Relaxed structures: Fd-3m Ge(100) on Fm-3m Ba2MgWO6(100)

2 cells of Ge(100) on 1 of Ba2MgWO6(100), with [010] along [011]; the film is strained by +0.9% and +0.9% in the plane and −0.8% along its normal. The learned potential PET-MAD placed the film on the substrate, for up to three pairs of terminations. DFT then relaxed up to 6 Å on each side of the interface, with the rest of the substrate held and the rest of the film rigid, and the same atoms of each slab alone.

The interface (Ba10Ge32H4Mg5O30W5), relaxed in r2SCAN+rVV10:
86
Lattice="5.7104 0 0 0 5.7104 0 0 0 57.6" pbc="T T F"
O 2.858 2.857 7.029
Ba 5.708 2.857 7.164
O 1.432 1.504 8.919
O 4.282 1.503 8.921
W 2.856 2.855 8.854
O 1.432 4.206 8.921
O 4.281 4.206 8.92
Mg 0.001 0 9.148
O 2.857 2.855 10.843
Ba 2.855 0 10.918
Ba 0 2.856 11.005
O 0 5.708 11.108
W 0 0 13.023
O 1.365 1.365 13.023
O 4.346 1.365 13.023
Mg 2.855 2.855 13.023
O 1.365 4.346 13.023
O 4.346 4.346 13.023
O 0 0 14.953
Ba 2.855 0 15.042
Ba 0 2.855 15.042
O 2.855 2.855 15.131
Mg 0 0 17.061
O 1.49 1.49 17.061
O 4.22 1.49 17.061
W 2.855 2.855 17.061
O 1.49 4.22 17.061
O 4.22 4.22 17.061
O 2.855 2.855 18.991
Ba 2.855 0 19.08
Ba 0 2.855 19.08
O 0 0 19.169
W 0 0 21.099
O 1.365 1.365 21.099
O 4.346 1.365 21.099
Mg 2.855 2.855 21.099
O 1.365 4.346 21.099
O 4.346 4.346 21.099
O 0.002 5.706 23.028
Ba 5.703 2.86 23.104
O 2.855 2.855 23.231
Ba 2.859 5.708 23.192
Mg 0.006 0.025 25.061
O 1.457 1.531 25.132
O 4.253 1.529 25.122
W 2.837 2.849 25.136
O 1.464 4.193 25.153
O 4.225 4.209 25.168
Ba 5.629 2.953 27.019
O 2.889 2.767 27.121
Ge 0.81 0.139 28.446
Ge 2.626 2.031 28.793
Ge 4.693 1.097 29.939
Ge 1.722 4.068 29.989
Ge 0.23 2.684 31.392
Ge 3.217 5.435 31.391
Ge 1.73 1.212 32.739
Ge 4.583 4.061 32.853
Ge 3.16 2.633 34.201
Ge 0.305 5.488 34.201
Ge 4.588 1.205 35.604
Ge 1.733 4.061 35.604
Ge 0.305 2.633 37.007
Ge 3.16 5.488 37.007
Ge 1.733 1.205 38.409
Ge 4.588 4.061 38.409
Ge 3.16 2.633 39.812
Ge 0.305 5.488 39.812
Ge 4.588 1.205 41.215
Ge 1.733 4.061 41.215
Ge 0.305 2.633 42.618
Ge 3.16 5.488 42.618
Ge 1.733 1.205 44.02
Ge 4.588 4.061 44.02
Ge 3.16 2.634 45.424
Ge 0.305 5.489 45.424
Ge 4.587 1.205 46.834
Ge 1.732 4.06 46.834
Ge 0.302 2.635 48.23
Ge 3.158 5.49 48.23
Ge 1.744 1.22 49.595
Ge 4.599 4.075 49.595
H 2.601 2.075 50.514
H 5.456 4.93 50.514
H 0.911 0.385 50.554
H 3.766 3.24 50.554

The strained slab of Fd-3m Ge(100) alone (Ge32H4), relaxed in r2SCAN+rVV10:
36
Lattice="5.7104 0 0 0 5.7104 0 0 0 35.84" pbc="T T F"
Ge 0.735 0.191 6.834
Ge 2.461 1.918 7.636
Ge 4.669 1.125 8.41
Ge 1.67 4.127 8.409
Ge 0.238 2.662 9.87
Ge 3.209 5.401 9.87
Ge 1.736 1.188 11.233
Ge 4.6 4.053 11.346
Ge 3.167 2.619 12.695
Ge 0.312 5.474 12.695
Ge 4.595 1.191 14.098
Ge 1.739 4.047 14.098
Ge 0.312 2.619 15.5
Ge 3.167 5.474 15.5
Ge 1.739 1.191 16.903
Ge 4.595 4.047 16.903
Ge 3.167 2.619 18.306
Ge 0.312 5.474 18.306
Ge 4.595 1.191 19.709
Ge 1.739 4.047 19.709
Ge 0.312 2.619 21.111
Ge 3.167 5.474 21.111
Ge 1.739 1.191 22.514
Ge 4.595 4.047 22.514
Ge 3.167 2.62 23.918
Ge 0.312 5.475 23.918
Ge 4.594 1.191 25.328
Ge 1.738 4.046 25.328
Ge 0.309 2.621 26.724
Ge 3.164 5.477 26.724
Ge 1.75 1.206 28.089
Ge 4.606 4.061 28.089
H 0.917 0.371 29.048
H 2.607 2.061 29.008
H 3.773 3.226 29.048
H 5.463 4.916 29.008

The interface (Ba10Ge32H4Mg5O30W5), relaxed in r2SCAN+rVV10:
86
Lattice="5.7104 0 0 0 5.7104 0 0 0 56" pbc="T T F"
O 1.333 1.329 6.715
O 4.382 1.331 6.722
Mg 2.857 2.856 6.733
O 1.334 4.377 6.721
O 4.381 4.378 6.719
W 0.002 5.709 6.896
Ba 2.858 0.002 8.675
Ba 0.002 2.855 8.677
O 0.004 5.709 8.726
O 2.855 2.853 8.818
O 1.493 1.492 10.759
O 4.216 1.49 10.76
W 2.855 2.855 10.753
O 1.493 4.217 10.759
O 4.219 4.215 10.758
Mg 5.71 5.71 10.808
O 2.855 2.855 12.688
Ba 2.855 0 12.777
Ba 0 2.855 12.777
O 0 0 12.866
W 0 0 14.796
O 1.365 1.365 14.796
O 4.346 1.365 14.796
Mg 2.855 2.855 14.796
O 1.365 4.346 14.796
O 4.346 4.346 14.796
O 0 0 16.726
Ba 2.855 0 16.815
Ba 0 2.855 16.815
O 2.855 2.855 16.904
Mg 0 0 18.834
O 1.49 1.49 18.834
O 4.22 1.49 18.834
W 2.855 2.855 18.834
O 1.49 4.22 18.834
O 4.22 4.22 18.834
O 2.868 2.868 20.764
Ba 5.707 2.847 20.863
Ba 2.846 5.707 20.863
O 5.689 5.689 20.962
O 1.375 1.375 22.812
Mg 2.836 2.837 22.828
O 4.315 1.36 22.928
O 1.36 4.316 22.928
W 5.704 5.704 22.915
O 4.327 4.327 22.993
O 0.129 0.13 24.759
Ba 2.814 0 24.942
Ba 0 2.815 24.942
O 2.662 2.663 25.435
Ge 2.841 2.842 27.3
Ge 4.668 4.669 27.347
Ge 3.628 0.775 28.624
Ge 0.774 3.629 28.624
Ge 5.106 2.147 30.05
Ge 2.146 5.107 30.05
Ge 3.621 3.622 31.404
Ge 0.746 0.747 31.508
Ge 2.181 2.182 32.861
Ge 5.036 5.037 32.861
Ge 3.608 0.754 34.264
Ge 0.753 3.61 34.264
Ge 5.036 2.182 35.666
Ge 2.181 5.037 35.666
Ge 0.753 0.754 37.069
Ge 3.608 3.61 37.069
Ge 2.181 2.182 38.472
Ge 5.036 5.037 38.472
Ge 3.608 0.754 39.875
Ge 0.753 3.61 39.875
Ge 5.036 2.182 41.278
Ge 2.181 5.037 41.278
Ge 0.753 0.754 42.68
Ge 3.608 3.61 42.68
Ge 2.181 2.183 44.084
Ge 5.036 5.038 44.084
Ge 3.608 0.754 45.494
Ge 0.752 3.609 45.494
Ge 5.033 2.184 46.89
Ge 2.178 5.04 46.89
Ge 0.764 0.769 48.255
Ge 3.619 3.624 48.255
H 1.621 1.624 49.174
H 2.787 2.789 49.214
H 4.477 4.479 49.174
H 5.642 5.644 49.214

The interface (Ba10Ge32H4Mg5O30W5), relaxed in r2SCAN+rVV10:
86
Lattice="5.7104 0 0 0 5.7104 0 0 0 56" pbc="T T F"
O 5.702 5.709 6.912
Ba 2.865 0.004 7.095
Ba 0.002 2.854 7.095
O 2.856 2.852 7.124
Mg 0 0 8.956
O 1.496 1.495 9.049
O 1.496 4.214 9.048
O 4.217 4.213 9.047
O 4.215 1.493 9.051
W 2.856 2.856 9.054
O 2.856 2.855 10.987
Ba 2.857 0.002 11.082
Ba 0 2.856 11.082
O 0.001 5.708 11.175
W 0 0 13.097
O 1.365 1.365 13.097
O 4.346 1.365 13.097
Mg 2.855 2.855 13.097
O 1.365 4.346 13.097
O 4.346 4.346 13.097
O 0 0 15.027
Ba 2.855 0 15.116
Ba 0 2.855 15.116
O 2.855 2.855 15.204
Mg 0 0 17.134
O 1.49 1.49 17.134
O 4.22 1.49 17.134
W 2.855 2.855 17.134
O 1.49 4.22 17.134
O 4.22 4.22 17.134
O 2.855 2.855 19.065
O 0 0 19.242
Ba 2.855 0 19.154
Ba 0 2.855 19.154
W 0 0 21.163
O 1.361 1.361 21.178
O 4.35 1.361 21.178
Mg 2.855 2.855 21.203
O 4.349 4.349 21.178
O 1.36 4.35 21.179
O 5.71 0 23.105
Ba 2.855 0 23.23
Ba 5.71 2.855 23.23
O 2.855 2.855 23.291
Mg -0.001 0 25.099
O 1.364 1.367 25.281
O 4.177 1.532 25.278
W 2.854 2.856 25.277
O 1.531 4.179 25.277
O 4.343 4.345 25.281
Ge 1.686 1.689 27.129
Ge 4.02 4.024 27.129
Ge 2.853 0.001 28.403
Ge 5.708 2.856 28.403
Ge 4.282 1.427 29.817
Ge 1.424 4.285 29.817
Ge 5.708 0.001 31.224
Ge 2.853 2.856 31.22
Ge 1.425 1.429 32.625
Ge 4.28 4.284 32.625
Ge 2.852 0.001 34.028
Ge 5.708 2.857 34.028
Ge 4.28 1.429 35.43
Ge 1.425 4.284 35.43
Ge 5.708 0.001 36.833
Ge 2.852 2.857 36.833
Ge 1.425 1.429 38.236
Ge 4.28 4.284 38.236
Ge 2.852 0.001 39.639
Ge 5.708 2.857 39.639
Ge 4.28 1.429 41.041
Ge 1.425 4.284 41.041
Ge 5.708 0.001 42.444
Ge 2.852 2.857 42.444
Ge 1.425 1.43 43.848
Ge 4.28 4.285 43.848
Ge 2.852 0.001 45.258
Ge 5.707 2.856 45.258
Ge 4.277 1.431 46.654
Ge 1.422 4.287 46.654
Ge 0.008 0.016 48.019
Ge 2.863 2.871 48.019
H 0.865 0.871 48.938
H 3.721 3.726 48.938
H 2.03 2.036 48.978
H 4.886 4.891 48.978
